Relaxed structures: Sr2Zn3Al

Biaxial strain was applied to Sr2Zn3Al in the (11-20) plane. Positive strain is tensile. The atoms and the rest of the lattice relaxed, so that the only stress is the imposed one.

Sr2Zn3Al (P-6m2), relaxed in r2SCAN (VASP):
{"group": "P-6m2", "cell": {"a": 4.538, "c": 8.595}, "sites": [["Al", "1f", "2/3", "1/3", 0.5], ["Sr", "2g", 0, 0, 0.2464], ["Zn", "1c", "1/3", "2/3", 0], ["Zn", "1d", "1/3", "2/3", 0.5], ["Zn", "1e", "2/3", "1/3", 0]]}

Sr2Zn3Al (P-6m2), relaxed in PBEsol (VASP):
{"group": "P-6m2", "cell": {"a": 4.511, "c": 8.382}, "sites": [["Al", "1f", "2/3", "1/3", 0.5], ["Sr", "2g", 0, 0, 0.2458], ["Zn", "1c", "1/3", "2/3", 0], ["Zn", "1d", "1/3", "2/3", 0.5], ["Zn", "1e", "2/3", "1/3", 0]]}

Sr2Zn3Al (P-6m2), -2% biaxial strain in the (11-20) plane, relaxed in r2SCAN (VASP):
{"group": "Amm2", "cell": {"a": 8.401, "b": 4.601, "c": 7.709}, "sites": [["Al", "2b", 0.5, 0, 0.6657], ["Sr", "4c", 0.2459, 0, 0.0006], ["Zn", "2a", 0, 0, 0.3342], ["Zn", "2a", 0, 0, 0.6676], ["Zn", "2b", 0.5, 0, 0.3312]]}

Sr2Zn3Al (P-6m2), -2% biaxial strain in the (11-20) plane, relaxed in PBEsol (VASP):
{"group": "Amm2", "cell": {"a": 8.215, "b": 4.569, "c": 7.657}, "sites": [["Al", "2b", 0.5, 0, 0.666], ["Sr", "4c", 0.2457, 0, 0.0006], ["Zn", "2a", 0, 0, 0.3338], ["Zn", "2a", 0, 0, 0.6676], ["Zn", "2b", 0.5, 0, 0.3313]]}

Sr2Zn3Al (P-6m2), -1% biaxial strain in the (11-20) plane, relaxed in r2SCAN (VASP):
{"group": "Amm2", "cell": {"a": 8.487, "b": 4.57, "c": 7.788}, "sites": [["Al", "2b", 0.5, 0, 0.6662], ["Sr", "4c", 0.2461, 0, 0.0003], ["Zn", "2a", 0, 0, 0.3337], ["Zn", "2a", 0, 0, 0.667], ["Zn", "2b", 0.5, 0, 0.3324]]}

Sr2Zn3Al (P-6m2), -1% biaxial strain in the (11-20) plane, relaxed in PBEsol (VASP):
{"group": "Amm2", "cell": {"a": 8.299, "b": 4.537, "c": 7.735}, "sites": [["Al", "2b", 0.5, 0, 0.6663], ["Sr", "4c", 0.2457, 0, 0.0003], ["Zn", "2a", 0, 0, 0.3336], ["Zn", "2a", 0, 0, 0.6671], ["Zn", "2b", 0.5, 0, 0.3324]]}

Sr2Zn3Al (P-6m2), +1% biaxial strain in the (11-20) plane, relaxed in r2SCAN (VASP):
{"group": "Amm2", "cell": {"a": 8.658, "b": 4.518, "c": 7.945}, "sites": [["Al", "2b", 0.5, 0, 0.3329], ["Sr", "4c", 0.2464, 0, 0.0003], ["Zn", "2a", 0, 0, 0.3338], ["Zn", "2a", 0, 0, 0.6669], ["Zn", "2b", 0.5, 0, 0.6658]]}

Sr2Zn3Al (P-6m2), +1% biaxial strain in the (11-20) plane, relaxed in PBEsol (VASP):
{"group": "Amm2", "cell": {"a": 8.467, "b": 4.488, "c": 7.891}, "sites": [["Al", "2b", 0.5, 0, 0.3329], ["Sr", "4c", 0.2459, 0, 0.0003], ["Zn", "2a", 0, 0, 0.3339], ["Zn", "2a", 0, 0, 0.6671], ["Zn", "2b", 0.5, 0, 0.6656]]}

Sr2Zn3Al (P-6m2), +2% biaxial strain in the (11-20) plane, relaxed in r2SCAN (VASP):
{"group": "Amm2", "cell": {"a": 8.744, "b": 4.492, "c": 8.024}, "sites": [["Al", "2b", 0.5, 0, 0.3327], ["Sr", "4c", 0.2464, 0, 0.0006], ["Zn", "2a", 0, 0, 0.334], ["Zn", "2a", 0, 0, 0.667], ["Zn", "2b", 0.5, 0, 0.6651]]}

Sr2Zn3Al (P-6m2), +2% biaxial strain in the (11-20) plane, relaxed in PBEsol (VASP):
{"group": "Amm2", "cell": {"a": 8.551, "b": 4.461, "c": 7.969}, "sites": [["Al", "2b", 0.5, 0, 0.3326], ["Sr", "4c", 0.2459, 0, 0.0006], ["Zn", "2a", 0, 0, 0.3344], ["Zn", "2a", 0, 0, 0.6672], ["Zn", "2b", 0.5, 0, 0.6645]]}

Sr2Zn3Al (P-6m2), +2% biaxial strain in the (11-20) plane, other dimensions held, relaxed in r2SCAN (VASP):
{"group": "Amm2", "cell": {"a": 8.744, "b": 4.542, "c": 8.024}, "sites": [["Al", "2b", 0.5, 0, 0.3329], ["Sr", "4c", 0.2467, 0, 0.0004], ["Zn", "2a", 0, 0, 0.3336], ["Zn", "2a", 0, 0, 0.6669], ["Zn", "2b", 0.5, 0, 0.6659]]}

Sr2Zn3Al (P-6m2), +2% biaxial strain in the (11-20) plane, other dimensions held, relaxed in PBEsol (VASP):
{"group": "Amm2", "cell": {"a": 8.551, "b": 4.511, "c": 7.969}, "sites": [["Al", "2b", 0.5, 0, 0.3328], ["Sr", "4c", 0.2462, 0, 0.0004], ["Zn", "2a", 0, 0, 0.3339], ["Zn", "2a", 0, 0, 0.6671], ["Zn", "2b", 0.5, 0, 0.6655]]}
